Relaxed point defects in HgCdTeS (R3m)

Each is one defect in a periodic cell, named by the atoms that it adds and removes. Nearby atoms may have rearranged, and its site needn't be the most stable one. Unless it was free, the lattice is the bulk crystal's, which may come from another functional.

One Cd vacancy (Cd11Hg12S12Te12), relaxed in r2SCAN+rVV10:
47
Lattice="-10.9419 1.2635 7.1701 2.1884 1.2635 -14.3403 -4.3768 -10.1077 7.1701" pbc="T T T"
Cd -0.024 -0.014 -11.177
Te -2.14 -3.745 -8.278
Te -4.313 0.02 -8.278
Te 0.096 0.055 -8.297
Hg -2.081 -1.201 -7.114
S -4.32 -5.036 -4.66
S -6.521 -1.223 -4.66
S -2.162 -1.248 -4.58
Cd -6.524 -6.252 -3.999
Cd -2.19 -6.342 -3.976
Cd -8.676 -2.524 -3.999
Cd -4.352 -2.512 -4.001
Cd -6.587 1.275 -3.976
Te -10.939 -6.316 -1.602
Te -6.553 -6.408 -1.13
Te -2.203 -6.358 -1.11
Te -8.827 -2.471 -1.13
Te -4.41 -2.546 -1.132
Te -6.607 1.271 -1.11
Hg -8.972 -7.454 -0.059
Hg -12.897 -7.446 -0.055
Hg -10.941 -4.043 -0.059
Hg -6.663 -3.847 -0.079
Hg -2.201 -3.809 0.037
Hg -4.4 -0.002 0.037
Hg -4.371 -7.568 0.235
Hg -8.74 -0.001 0.235
S -13.142 -7.587 2.486
S -8.816 -7.563 2.49
S -10.958 -3.853 2.49
S -6.58 -3.799 2.498
S -2.191 -3.804 2.577
S -4.39 0.005 2.577
S -4.451 -7.55 2.683
S -8.764 -0.08 2.683
Cd -6.603 -8.777 3.175
Cd -4.431 -5.076 3.191
Cd -8.744 -5.049 3.18
Cd -10.903 -1.329 3.175
Cd -6.611 -1.3 3.191
Te -8.824 -5.094 6.029
Te -6.559 -8.885 6.053
Te -10.975 -1.238 6.053
Hg -6.55 -6.302 7.096
Hg -8.733 -2.522 7.096
Hg -11 -6.351 7.385
S -10.842 -6.26 9.83

P in place of one S atom (Cd12Hg12PS11Te12, charge +1), loosely relaxed in r2SCAN+rVV10:
48
Lattice="-8.7535 2.5269 -7.1701 -2.1884 -8.8442 -7.1701 -10.9419 1.2635 7.1701" pbc="T T T"
P -10.171 -5.871 -12.301
Cd -10.783 -3.622 -11.199
Te -11.004 -3.973 -8.384
Te -4.405 -7.58 -8.298
Te -15.479 -3.638 -8.319
Te -8.781 -0.022 -8.303
Te -6.458 -3.73 -8.245
Hg -13.368 -5.054 -7.325
Hg -8.668 -5.014 -7.272
Hg -10.955 -1.471 -7.337
Hg -4.328 -5.09 -7.097
Hg -6.586 -1.202 -7.102
Hg -17.517 -4.991 -7.047
Hg -15.139 -1.162 -7.018
Hg -9.636 2.016 -6.671
S -13.081 -5.094 -4.719
S -8.7 -5.028 -4.665
S -10.957 -1.392 -4.724
S -4.331 -5.042 -4.563
S -6.535 -1.23 -4.567
Cd -10.873 -6.279 -4.548
S -17.245 -5.002 -4.497
S -15.233 -1.215 -4.517
S -19.52 -1.058 -4.495
Cd -15.189 -6.41 -3.962
Cd -6.517 -6.313 -3.976
Cd -8.725 -2.497 -3.979
Cd -4.387 -2.53 -3.973
Cd -11.485 0.944 -3.962
Cd -6.343 1.317 -4.033
Cd -13.109 -2.627 -3.935
Cd -17.432 -2.482 -3.913
Cd -15.39 1.332 -3.934
Te -8.707 -2.755 -1.154
Te -10.961 1.242 -1.242
Te -6.754 1.293 -1.217
Te -13.06 -2.601 -1.107
Te -4.305 -2.483 -1.138
Te -15.356 1.36 -1.107
Te -11.345 -6.547 -0.222
Hg -8.866 -0.224 -0.155
Hg -4.554 0.101 -0.166
Hg -13.196 -0.032 -0.117
Hg -10.9 -3.826 0.129
S -4.489 0.047 2.447
S -8.761 0.06 2.449
S -13.152 -0.009 2.466
Cd -10.959 -1.097 3.204

P in place of one S atom (Cd12Hg12PS11Te12, atomic moments summing to 0.6 μB), loosely relaxed in r2SCAN+rVV10:
48
Lattice="-8.7535 2.5269 -7.1701 -2.1884 -8.8442 -7.1701 -10.9419 1.2635 7.1701" pbc="T T T"
P -9.935 -5.738 -12.265
Cd -10.805 -3.553 -11.2
Te -10.994 -3.776 -8.367
Te -15.49 -3.682 -8.354
Te -6.545 -3.78 -8.279
Te -4.03 -7.746 -8.234
Te -8.721 0.377 -8.24
Hg -10.789 -1.21 -7.366
Hg -4.437 -5.224 -7.254
Hg -8.791 -5.08 -7.334
Hg -13.307 -4.977 -7.336
Hg -6.745 -1.232 -7.255
Hg -17.517 -5.075 -7.09
Hg -15.189 -1.195 -7.062
Hg -9.824 1.903 -5.861
S -13.107 -5.128 -4.72
S -4.371 -5.073 -4.66
S -8.712 -5.029 -4.705
S -11.035 -1.463 -4.731
S -6.581 -1.25 -4.661
Cd -10.878 -6.276 -4.565
S -15.278 -1.238 -4.552
S -17.205 -5.028 -4.52
S -19.523 -1.017 -4.523
Cd -6.544 -6.356 -4.02
Cd -4.451 -2.569 -4.036
Cd -8.781 -2.488 -4.023
Cd -6.289 1.262 -4.032
Cd -15.206 -6.443 -3.881
Cd -13.155 -2.663 -3.945
Cd -17.468 -2.504 -3.944
Cd -11.496 0.946 -3.909
Cd -15.454 1.315 -3.945
Te -8.744 -2.738 -1.186
Te -4.353 -2.509 -1.189
Te -6.579 1.206 -1.198
Te -10.891 1.288 -1.198
Te -13.138 -2.562 -1.118
Te -15.357 1.271 -1.118
Te -11.295 -6.523 -0.213
Hg -8.771 -0.204 -0.167
Hg -4.253 0.112 -0.189
Hg -13.113 0.011 -0.093
Hg -10.965 -3.794 0.076
S -4.599 0.023 2.442
S -8.808 0.062 2.445
S -13.188 -0.033 2.484
Cd -10.992 -1.104 3.281

P in place of one S atom (Cd23Hg23PS22Te23, charge -1), relaxed in r2SCAN+rVV10:
92
Lattice="0 2.5269 14.3403 13.1303 -2.5269 7.1701 10.9419 11.3712 0" pbc="T T T"
Hg 10.951 11.391 0.314
S 6.54 3.771 2.547
S 8.728 7.554 2.544
S 4.373 -0.013 2.557
P 10.925 11.367 2.728
Cd 4.342 2.512 3.201
Cd 8.729 2.522 3.206
Cd 6.551 6.295 3.18
Cd 10.928 6.315 3.203
Cd 13.075 10.117 3.209
Te 11.051 -1.289 5.984
Te 4.372 2.527 6.029
Te 8.792 2.517 6.034
Te 6.583 6.342 6.023
Te 10.966 6.334 6.034
Te 15.36 6.353 6.044
Te 17.551 10.098 6.032
Te 13.163 2.541 6.08
Te 8.713 10.069 6.052
Te 13.242 10.064 6.073
Hg 2.156 1.232 7.125
Hg 6.575 1.268 7.132
Hg 4.381 5.071 7.117
Hg 8.772 5.057 7.138
Hg 10.974 8.906 7.116
Hg 10.976 1.204 7.168
Hg 15.321 1.155 7.192
Hg 17.528 5.035 7.169
Hg 13.17 5.088 7.166
Hg 19.801 8.903 7.161
Hg 15.428 8.841 7.299
S 2.175 1.248 9.698
S 6.539 1.255 9.702
S 10.909 1.278 9.724
S 15.294 1.273 9.742
S 4.361 5.049 9.689
S 8.722 5.049 9.706
S 13.11 5.06 9.728
S 17.49 5.05 9.732
S 10.917 8.822 9.695
S 19.664 8.842 9.718
S 15.307 8.835 9.82
Cd 2.193 3.777 10.326
Cd 21.9 7.586 10.346
Cd 10.926 11.341 10.333
Cd 8.73 -0.002 10.365
Cd 13.097 -0.046 10.393
Cd 6.541 3.773 10.352
Cd 10.914 3.793 10.353
Cd 15.302 3.79 10.366
Cd 8.743 7.558 10.386
Cd 13.092 7.569 10.401
Cd 17.515 7.57 10.391
Cd 15.301 11.388 10.407
Te 8.789 0.006 13.197
Te 2.118 3.736 13.159
Te 6.537 3.797 13.186
Te 10.954 3.823 13.194
Te 15.312 3.835 13.204
Te 8.776 7.631 13.215
Te 13.143 7.63 13.23
Te 17.561 7.584 13.23
Te 15.351 11.387 13.235
Te 10.976 11.491 13.158
Te 13.142 0.092 13.255
Hg 8.748 2.548 14.287
Hg 4.318 2.569 14.348
Hg 6.61 6.326 14.321
Hg 10.958 6.345 14.343
Hg 15.345 6.367 14.347
Hg 21.942 10.074 14.299
Hg 8.857 10.187 14.328
Hg 13.099 10.184 14.345
Hg 13.137 2.614 14.422
Hg 17.551 10.119 14.35
Hg 19.699 6.293 14.46
S 8.731 2.526 16.859
S 13.114 2.545 16.949
S 10.921 6.308 16.902
S 15.303 6.306 16.907
S 13.13 10.084 16.898
S 17.501 10.096 16.905
S 21.862 10.092 16.869
S 19.66 6.299 16.984
Cd 6.552 1.26 17.532
Cd 10.901 1.255 17.497
Cd 15.309 8.831 17.542
Cd 17.465 5.023 17.588
Cd 13.106 5.075 17.599
Cd 19.687 8.851 17.586
Te 17.492 5.025 20.413
Te 19.716 8.859 20.414

One interstitial Cu atom (Cd12CuHg12S12Te12), relaxed in r2SCAN+rVV10 with the lattice free:
49
Lattice="4.3136 7.4457 -0.1485 0.1561 -14.9841 0.0356 0.3338 30.0184 -21.4208" pbc="T T T"
Hg 3.879 29.384 -21.503
Hg 2.064 25.726 -21.425
Cu 4.052 22.026 -21.083
S 2.342 18.562 -19.054
S 4.331 29.708 -19.009
S 4.435 22.262 -18.93
S 2.222 25.988 -18.898
Cd 4.492 24.782 -18.384
Cd 4.303 32.269 -18.365
Cd 2.229 20.989 -18.22
Cd 2.158 28.529 -18.243
Te 4.433 17.013 -15.506
Te 2.259 13.298 -15.387
Te 0.383 17.624 -15.407
Te 2.485 21.325 -15.431
Hg 2.638 9.034 -14.357
Hg 4.251 19.479 -14.377
Hg 2.114 15.783 -14.29
Hg 0.441 5.285 -14.202
S 4.524 19.836 -11.85
S 2.485 8.686 -11.806
S 2.378 16.118 -11.766
S 0.329 4.959 -11.672
Cd 2.435 11.166 -11.119
Cd 0.19 14.94 -11.069
Cd 2.354 18.658 -11.106
Cd 0.299 7.457 -11.03
Te 4.534 7.083 -8.36
Te 2.741 11.494 -8.318
Te 2.401 3.356 -8.246
Te 0.557 7.784 -8.217
Hg 2.605 14.215 -7.277
Hg 4.349 9.532 -7.207
Hg 0.489 10.523 -7.182
Hg 2.183 5.823 -7.14
S 2.62 -1.12 -4.681
S 0.5 -4.801 -4.594
S 2.469 6.22 -4.617
S 0.312 2.483 -4.543
Cd 2.636 1.37 -4.057
Cd 2.42 8.765 -3.998
Cd 0.443 -2.323 -3.853
Cd 0.268 5.055 -3.924
Te 4.371 -2.976 -1.271
Te 3.05 1.823 -1.277
Te 2.056 -6.751 -1.161
Te 0.769 -1.896 -1.023
Hg 0.366 1.539 -0.834
Hg 2.667 -10.391 -0.099

One interstitial H atom (Cd12HHg12S12Te12, charge +1), loosely relaxed in r2SCAN+rVV10:
49
Lattice="-8.7535 2.5269 -7.1701 -2.1884 -8.8442 -7.1701 -10.9419 1.2635 7.1701" pbc="T T T"
H -10.96 -6.311 -12.938
S -10.95 -6.321 -11.573
Cd -10.931 -3.663 -11.058
Te -4.523 -7.467 -8.315
Te -15.335 -3.773 -8.281
Te -10.942 -3.813 -8.255
Te -6.541 -3.774 -8.291
Te -8.732 -0.195 -8.319
Hg -17.498 -5.117 -7.151
Hg -8.721 -5.041 -7.167
Hg -13.179 -5.046 -7.15
Hg -15.323 -1.262 -7.138
Hg -11.021 -1.293 -7.118
S -13.117 -5.071 -4.6
S -17.506 -5.035 -4.618
S -8.714 -5.039 -4.623
S -4.371 -5.034 -4.573
S -19.673 -1.282 -4.624
S -15.303 -1.262 -4.596
S -10.936 -1.293 -4.583
S -6.542 -1.275 -4.574
S -13.145 2.536 -4.58
Cd -15.329 -6.296 -3.985
Cd -10.892 -6.297 -4.021
Cd -13.139 -2.56 -3.979
Cd -17.483 -2.518 -3.95
Cd -4.338 -2.509 -3.955
Cd -15.342 1.259 -3.976
Cd -6.562 -6.31 -3.935
Cd -8.74 -2.54 -3.938
Cd -11.072 1.177 -3.896
Cd -6.447 1.202 -3.89
Te -10.833 -6.258 -1.182
Te -13.126 -2.487 -1.145
Te -8.748 -2.545 -1.115
Te -4.375 -2.526 -1.127
Te -15.277 1.248 -1.141
Te -10.92 1.273 -1.096
Te -6.577 1.268 -1.087
Hg -10.992 -3.753 0.011
Hg -13.102 0.012 0.047
Hg -8.766 -0.041 0.023
Hg -15.277 -3.703 0.066
Hg -4.427 -0.054 0.056
Hg -17.409 0 0.066
S -13.098 0.011 2.591
S -8.752 0.008 2.572
Cd -10.92 -1.295 3.181
Hg -10.983 1.231 6.136

One interstitial P atom (Cd12Hg12PS12Te12, charge -3), relaxed in r2SCAN+rVV10:
49
Lattice="-8.7535 2.5269 -7.1701 -2.1884 -8.8442 -7.1701 -10.9419 1.2635 7.1701" pbc="T T T"
S -10.917 -6.411 -11.614
Cd -10.296 -3.962 -11.03
Te -4.319 -7.768 -8.402
Te -8.865 0.004 -8.363
Te -15.319 -3.951 -8.295
Te -8.589 -7.08 -8.168
Te -10.424 -4.049 -7.922
Hg -4.934 -5.262 -7.482
Hg -11.185 -1.429 -7.481
Hg -17.536 -5.239 -7.181
Hg -12.946 -4.852 -7.199
Hg -6.792 -1.577 -7.224
Hg -8.747 2.425 -6.962
Hg -8.396 -4.463 -6.124
P -6.048 -4.535 -5.435
S -15.133 -1.068 -5.046
S -11.05 -1.197 -4.771
S -6.721 -1.172 -4.674
S -17.544 -5.051 -4.641
S -13.383 -5.048 -4.621
S -13.107 2.473 -4.644
Cd -17.249 -2.335 -4.505
Cd -4.384 -2.973 -4.243
Cd -15.48 -6.48 -4.065
Cd -13.183 -2.47 -4.073
Cd -15.359 1.307 -4.011
Cd -5.9 -6.501 -3.925
Cd -8.924 -2.333 -3.863
Cd -10.993 1.2 -3.911
Cd -11.279 -6.257 -3.845
Cd -6.535 1.187 -3.806
S -9.217 -4.887 -3.692
S -3.624 -5.356 -3.363
Te -17.763 -2.474 -1.829
Te -13.47 -2.617 -1.269
Te -4.469 -2.447 -1.343
Te -15.482 1.131 -1.184
Te -10.948 1.311 -1.086
Te -11.002 -6.389 -0.983
Te -8.888 -2.157 -1.036
Hg -6.759 -3.819 -0.563
Hg -11.126 -3.696 -0.388
Hg -13.166 -0.083 -0.192
Hg -4.496 -0.02 -0.064
Hg -8.502 0.398 0.07
S -10.792 -3.697 2.208
S -13.235 -0.141 2.403
S -8.827 0.085 2.607
Cd -11.004 -1.286 3.132

One interstitial P atom (Cd12Hg12PS12Te12, charge -1), relaxed in r2SCAN+rVV10:
49
Lattice="-8.7535 2.5269 -7.1701 -2.1884 -8.8442 -7.1701 -10.9419 1.2635 7.1701" pbc="T T T"
S -10.927 -6.309 -11.603
Cd -10.721 -3.76 -11.142
Te -15.371 -3.762 -8.465
Te -6.624 -3.84 -8.389
Te -4.352 -7.561 -8.294
Te -10.939 -3.822 -8.32
Te -8.724 0.014 -8.297
Hg -17.572 -5.007 -7.265
Hg -13.278 -4.94 -7.234
Hg -10.919 -1.306 -7.224
Hg -8.892 -5.151 -7.003
Hg -8.929 2.425 -6.921
P -8.033 -4.635 -4.806
S -13.262 -4.992 -4.671
S -17.42 -4.917 -4.679
S -3.99 -4.928 -4.745
S -19.529 -1.259 -4.675
S -15.149 -1.163 -4.73
S -10.828 -1.204 -4.662
S -6.269 -1 -4.749
S -13.023 2.606 -4.666
Cd -6.152 -6.21 -4.173
Cd -8.467 -2.221 -4.167
Cd -11.4 -6.573 -3.984
Cd -15.376 -6.283 -3.958
Cd -13.005 -2.48 -4.006
Cd -4.251 -2.454 -4.013
Cd -17.29 -2.406 -4.009
Cd -15.213 1.358 -4.013
Cd -6.429 1.433 -3.979
Cd -10.974 1.249 -3.925
S -9.337 -5.405 -3.356
Te -8.755 -2.586 -1.29
Te -13.046 -2.456 -1.189
Te -4.315 -2.489 -1.18
Te -15.241 1.293 -1.194
Te -6.611 1.268 -1.158
Te -10.851 1.33 -1.109
Te -11.173 -6.455 -0.982
Hg -10.929 -3.878 -0.09
Hg -6.546 -3.783 -0.124
Hg -15.302 -3.693 -0.136
Hg -8.767 -0.185 -0.06
Hg -17.433 -0.059 -0.136
Hg -4.413 0.051 -0.058
Hg -13.045 0.066 -0.032
S -8.769 -0.137 2.5
S -13.02 0.064 2.526
Cd -10.939 -1.33 3.209

One interstitial P atom (Cd12Hg12PS12Te12, charge +1), loosely relaxed in r2SCAN+rVV10:
49
Lattice="-8.7535 2.5269 -7.1701 -2.1884 -8.8442 -7.1701 -10.9419 1.2635 7.1701" pbc="T T T"
S -10.876 -6.264 -11.754
Cd -10.813 -3.741 -11.259
Te -11.305 -3.37 -8.483
Te -15.505 -3.777 -8.411
Te -4.311 -7.469 -8.258
Te -8.529 0.033 -8.251
Hg -9.819 -5.527 -8.023
Te -7.093 -4.017 -7.456
Hg -17.618 -5.298 -7.305
Hg -21.859 -5.01 -7.138
Hg -13.373 -4.89 -7.116
Hg -10.575 -1.167 -6.902
S -9.932 -4.891 -5.317
P -7.897 -4.492 -5.068
S -17.432 -4.965 -4.706
S -4.166 -4.942 -4.659
S -19.57 -1.266 -4.712
S -15.161 -1.263 -4.67
S -13.231 -5.039 -4.592
Cd -17.361 -2.463 -4.557
S -6.236 -1.01 -4.573
S -13.023 2.53 -4.481
S -10.771 -1.205 -4.426
Cd -6.314 -6.282 -4.061
Cd -12.972 -2.561 -3.957
Cd -6.469 1.45 -3.967
Cd -11.167 -6.565 -3.908
Cd -15.356 -6.284 -3.908
Cd -4.221 -2.476 -3.905
Cd -8.386 -2.227 -3.901
Cd -15.221 1.231 -3.941
Cd -10.849 1.299 -3.843
Te -6.325 1.012 -1.151
Te -10.918 -6.295 -1.137
Te -8.755 -2.645 -1.138
Te -4.157 -2.543 -1.052
Te -13.263 -2.304 -1.141
Te -15.125 1.031 -1.116
Te -10.66 1.415 -1.022
Hg -11.164 -3.729 -0.162
Hg -6.427 -3.779 -0.108
Hg -15.423 -3.643 -0.042
Hg -8.598 -0.177 0.029
Hg -17.334 -0.109 0.066
Hg -4.082 -0.081 0.188
Hg -12.754 0.159 0.161
S -8.682 -0.159 2.58
S -12.977 0.039 2.659
Cd -10.873 -1.344 3.268

One interstitial P atom (Cd12Hg12PS12Te12, charge +3), loosely relaxed in r2SCAN+rVV10:
49
Lattice="-8.7535 2.5269 -7.1701 -2.1884 -8.8442 -7.1701 -10.9419 1.2635 7.1701" pbc="T T T"
S -10.862 -6.269 -11.832
Cd -10.891 -3.718 -11.245
Te -10.937 -4.134 -8.439
Te -4.367 -7.763 -8.269
Te -15.03 -3.65 -8.308
Te -6.475 -3.726 -8.307
Te -8.913 0.092 -8.268
Hg -13.184 -5.434 -7.171
Hg -8.595 -4.952 -7.108
Hg -17.186 -4.871 -7.116
Hg -4.357 -4.94 -7.002
Hg -21.261 -4.687 -7.046
Hg -11.123 -1.951 -6.965
Hg -6.447 -1.282 -6.998
Hg -15.471 -1.346 -6.903
S -13.184 -5.118 -4.672
S -8.784 -5.066 -4.617
S -17.435 -5.024 -4.597
S -10.955 -1.35 -4.568
S -19.636 -1.214 -4.604
S -13.214 2.567 -4.562
S -4.386 -5.038 -4.513
S -6.557 -1.276 -4.509
S -15.272 -1.233 -4.443
Cd -10.932 1.273 -4.412
Cd -11.008 -6.353 -4.117
Cd -6.481 1.276 -4.075
Cd -15.332 -6.441 -4.017
Cd -13.142 -2.631 -3.953
Cd -17.5 -2.519 -3.979
Cd -4.309 -2.487 -3.975
Cd -15.417 1.31 -3.95
Cd -6.62 -6.284 -3.946
Cd -8.757 -2.583 -3.948
Te -11.167 1.131 -1.466
Te -10.582 -6.121 -1.309
Te -6.853 1.448 -1.269
Te -13.04 -2.789 -1.127
Te -8.497 -2.345 -1.139
Te -15.488 1.48 -1.125
Te -4.208 -2.426 -1.045
Hg -13.428 -0.177 -0.343
P -2.173 -1.253 -0.182
Hg -10.632 -3.62 0.042
Hg -9.1 0.146 -0.001
Hg -5.068 0.186 0.212
S -13.167 -0.018 2.321
S -8.839 -0.011 2.499
Cd -11.057 -1.213 3.15

One interstitial P atom (Cd12Hg12PS12Te12, charge -2, atomic moments summing to 0.6 μB), loosely relaxed in r2SCAN+rVV10:
49
Lattice="-8.7535 2.5269 -7.1701 -2.1884 -8.8442 -7.1701 -10.9419 1.2635 7.1701" pbc="T T T"
S -10.984 -6.324 -11.678
Cd -10.763 -3.824 -10.994
Te -15.219 -3.924 -8.253
Te -6.352 -3.665 -8.265
Te -4.455 -7.552 -8.204
Te -10.643 -3.993 -8.15
Te -8.762 -0.084 -8.212
Te -8.78 -7.211 -8.144
Hg -11.023 -1.479 -7.197
Hg -12.962 -5.062 -7.091
Hg -8.904 2.434 -7.062
Hg -4.247 -5.049 -6.995
Hg -17.471 -4.937 -7.026
Hg -6.495 -1.164 -6.982
Hg -8.285 -4.781 -6.565
S -15.255 -1.233 -4.945
S -13.331 -5.013 -4.557
S -11.012 -1.274 -4.634
S -13.188 2.43 -4.643
S -17.495 -4.884 -4.494
S -3.887 -4.882 -4.538
S -19.547 -1.322 -4.511
S -6.246 -0.912 -4.517
P -6.819 -4.012 -4.362
S -9.503 -5.466 -4.348
Cd -4.139 -2.348 -4.075
Cd -13.259 -2.438 -3.982
Cd -15.326 1.092 -3.977
Cd -7.042 -6.531 -3.908
Cd -15.44 -6.29 -3.882
Cd -9.092 -2.823 -3.915
Cd -17.248 -2.365 -3.931
Cd -10.974 1.24 -3.927
Cd -6.524 1.457 -3.825
Cd -11.571 -6.679 -3.727
Hg -6.48 -3.77 -1.702
Te -4.164 -2.412 -1.206
Te -13.008 -2.589 -1.149
Te -8.788 -2.389 -1.086
Te -10.949 1.256 -1.105
Te -15.326 1.408 -1.141
Te -11.036 -6.37 -0.937
Hg -13.224 -0.045 -0.137
Hg -4.616 0.023 -0.04
Hg -10.823 -3.805 0.122
Hg -8.674 0.14 0.067
S -12.924 0.137 2.447
S -8.826 -0.191 2.606
Cd -10.997 -1.367 3.279

One interstitial P atom (Cd12Hg12PS12Te12, atomic moments summing to 0.6 μB), loosely relaxed in r2SCAN+rVV10:
49
Lattice="-8.7535 2.5269 -7.1701 -2.1884 -8.8442 -7.1701 -10.9419 1.2635 7.1701" pbc="T T T"
P -10.263 -5.95 -11.967
Cd -10.675 -3.464 -11.303
S -11.745 -6.299 -10.552
Te -4.458 -7.659 -8.367
Te -15.24 -3.839 -8.37
Te -10.914 -3.821 -8.419
Te -6.547 -3.786 -8.359
Te -8.757 0.046 -8.304
Hg -13.089 -5.202 -7.266
Hg -17.513 -5.052 -7.305
Hg -8.747 -5.071 -7.225
Hg -10.89 -1.395 -7.217
Hg -15.284 -1.331 -7.21
Hg -6.617 -1.275 -7.208
Hg -8.934 2.538 -7.034
S -12.968 -5.092 -4.695
S -17.205 -5.012 -4.744
S -8.574 -5.021 -4.687
S -4.265 -5.04 -4.695
S -10.924 -1.413 -4.654
S -15.224 -1.277 -4.659
S -6.464 -1.241 -4.659
S -19.411 -1.052 -4.726
Cd -6.217 1.29 -4.087
Cd -6.411 -6.365 -4.021
Cd -15.126 -6.321 -4.014
Cd -10.739 -6.245 -4.001
Cd -13.115 -2.628 -3.992
Cd -4.378 -2.573 -3.956
Cd -17.396 -2.534 -4.025
Cd -8.638 -2.512 -4
Cd -11.409 0.959 -3.984
Cd -15.384 1.227 -4.003
Te -10.983 -6.382 -1.206
Te -13.102 -2.597 -1.152
Te -8.669 -2.536 -1.185
Te -15.309 1.216 -1.16
Te -6.638 1.283 -1.244
Te -4.315 -2.591 -1.139
Te -11.143 1.06 -1.037
Hg -15.346 -3.881 -0.083
Hg -10.856 -3.865 -0.108
Hg -4.568 -0.052 -0.114
Hg -8.808 -0.016 -0.044
Hg -13.341 -0.186 0.174
S -4.525 -0.013 2.452
S -8.683 0.089 2.51
S -13.103 -0.024 2.66
Cd -10.83 -1.138 3.207

One interstitial P atom (Cd12Hg12PS12Te12, charge +2, atomic moments summing to 0.6 μB), relaxed in r2SCAN+rVV10:
49
Lattice="-8.7535 2.5269 -7.1701 -2.1884 -8.8442 -7.1701 -10.9419 1.2635 7.1701" pbc="T T T"
S -10.861 -6.268 -11.856
Cd -10.899 -3.75 -11.214
Te -10.944 -4.068 -8.395
Te -4.364 -7.644 -8.257
Te -15.086 -3.706 -8.29
Te -6.481 -3.731 -8.291
Te -8.809 0.04 -8.258
Hg -13.153 -5.398 -7.158
Hg -8.614 -4.962 -7.118
Hg -17.243 -4.929 -7.098
Hg -11.041 -1.771 -7.076
Hg -4.356 -4.995 -7.016
Hg -15.453 -1.334 -6.968
Hg -6.504 -1.249 -7.021
S -13.167 -5.125 -4.645
S -8.764 -5.055 -4.609
S -17.45 -5.036 -4.576
S -10.954 -1.365 -4.596
S -19.653 -1.224 -4.582
S -13.226 2.573 -4.589
S -4.381 -5.04 -4.514
S -6.556 -1.267 -4.516
S -15.291 -1.245 -4.481
Cd -10.937 1.268 -4.527
Cd -15.326 -6.42 -3.986
Cd -10.975 -6.334 -4.04
Cd -13.14 -2.621 -3.954
Cd -17.503 -2.523 -3.953
Cd -4.324 -2.492 -3.969
Cd -15.405 1.304 -3.953
Cd -6.513 1.287 -4.04
Cd -6.612 -6.294 -3.936
Cd -8.757 -2.568 -3.939
Te -11.12 1.158 -1.471
Te -10.618 -6.141 -1.234
Te -6.8 1.409 -1.22
Te -13.061 -2.726 -1.12
Te -4.334 -2.496 -1.063
Te -8.579 -2.368 -1.12
Te -15.442 1.424 -1.117
P -2.217 -1.271 -0.29
Hg -13.326 -0.12 -0.26
Hg -12.671 -7.319 -0.004
Hg -9.055 0.155 0.013
Hg -10.711 -3.64 0.062
Hg -4.868 0.174 0.103
S -13.157 -0.017 2.39
S -8.832 0.006 2.526
Cd -11.031 -1.222 3.183

One interstitial F atom (Cd12FHg12S12Te12, charge +1), loosely relaxed in r2SCAN+rVV10:
49
Lattice="-8.7535 2.5269 -7.1701 -2.1884 -8.8442 -7.1701 -10.9419 1.2635 7.1701" pbc="T T T"
S -10.871 -6.278 -11.853
Cd -10.872 -3.773 -11.164
Te -4.489 -7.755 -8.284
Te -10.872 -3.896 -8.31
Te -15.077 -3.634 -8.288
Te -8.95 -0.003 -8.286
Te -6.376 -3.684 -8.169
Hg -4.313 -5.275 -7.191
Hg -6.724 -1.102 -7.188
Hg -13.046 -5.223 -7.13
Hg -8.573 -4.948 -7.127
Hg -17.306 -4.844 -7.127
Hg -11.113 -1.43 -7.123
Hg -15.625 -1.419 -6.776
S -13.126 -5.077 -4.598
S -17.442 -4.991 -4.582
S -8.729 -5.038 -4.576
S -4.305 -5.037 -4.623
S -10.889 -1.257 -4.588
S -19.616 -1.233 -4.581
S -6.513 -1.209 -4.621
S -13.1 2.569 -4.588
S -15.251 -1.221 -4.366
Cd -4.297 -2.484 -4.323
Cd -10.858 1.312 -4.067
Cd -15.319 -6.388 -3.968
Cd -10.933 -6.313 -3.956
Cd -6.527 -6.263 -4.002
Cd -8.684 -2.518 -4.004
Cd -6.515 1.315 -3.99
Cd -13.041 -2.576 -3.917
Cd -15.318 1.372 -3.909
Cd -17.522 -2.529 -3.79
F -2.963 -1.712 -2.114
Te -4.517 -2.619 -1.227
Te -11.06 1.203 -1.239
Te -10.839 -6.255 -1.117
Te -13.001 -2.721 -1.094
Te -8.521 -2.384 -1.121
Te -6.614 1.377 -1.137
Te -15.427 1.479 -1.088
Hg -13.379 -0.142 -0.321
Hg -13.064 -7.535 -0.094
Hg -10.67 -3.721 0.046
Hg -4.615 -0.086 0.045
Hg -8.864 0.175 0.036
S -13.073 0.038 2.274
S -8.774 0.02 2.569
Cd -11.009 -1.22 3.201

One interstitial F atom (Cd12FHg12S12Te12, atomic moments summing to 0.7 μB), loosely relaxed in r2SCAN+rVV10:
49
Lattice="-8.7535 2.5269 -7.1701 -2.1884 -8.8442 -7.1701 -10.9419 1.2635 7.1701" pbc="T T T"
S -10.852 -6.264 -11.862
Cd -10.879 -3.771 -11.118
Te -4.49 -7.684 -8.304
Te -10.908 -3.833 -8.276
Te -15.27 -3.725 -8.262
Te -8.905 -0.032 -8.297
Te -6.451 -3.72 -8.163
Hg -13.13 -5.13 -7.174
Hg -4.384 -5.243 -7.093
Hg -17.471 -4.986 -7.076
Hg -8.662 -4.998 -7.136
Hg -11.137 -1.309 -7.15
Hg -6.741 -1.163 -7.097
Hg -15.523 -1.38 -6.799
S -13.099 -5.057 -4.618
S -8.695 -5.02 -4.572
S -4.269 -4.947 -4.552
S -10.847 -1.253 -4.589
S -6.426 -1.225 -4.553
S -13.072 2.607 -4.587
S -17.431 -5.013 -4.539
S -19.625 -1.217 -4.54
S -15.267 -1.228 -4.337
Cd -4.111 -2.371 -4.153
Cd -10.851 1.315 -4.078
Cd -15.27 -6.418 -3.994
Cd -10.901 -6.295 -3.98
Cd -6.472 -6.223 -3.962
Cd -8.633 -2.496 -3.954
Cd -13.026 -2.554 -3.948
Cd -6.517 1.304 -3.949
Cd -15.29 1.375 -3.939
Cd -17.513 -2.526 -3.804
F -2.878 -1.645 -2.394
Te -10.931 1.262 -1.258
Te -10.907 -6.298 -1.126
Te -13.096 -2.712 -1.128
Te -4.623 -2.667 -1.084
Te -8.678 -2.519 -1.084
Te -6.59 1.321 -1.105
Te -15.459 1.388 -1.122
Hg -13.248 -0.072 -0.507
Hg -4.517 -0.142 0.023
Hg -8.817 0.04 -0.001
Hg -10.869 -3.797 0.095
S -12.95 0.106 2.07
S -8.745 0.029 2.555
Cd -11.011 -1.171 3.181
Hg -10.957 1.268 7.062
